Relaxed crystal structures

NdAgO2 (R-3m), relaxed in r2SCAN:
{"group": "R-3m", "cell": {"a": 3.712, "c": 18.625}, "sites": [["Ag", "3a", 0, 0, 0], ["Nd", "3b", 0, 0, 0.5], ["O", "6c", 0, 0, 0.1098]]}
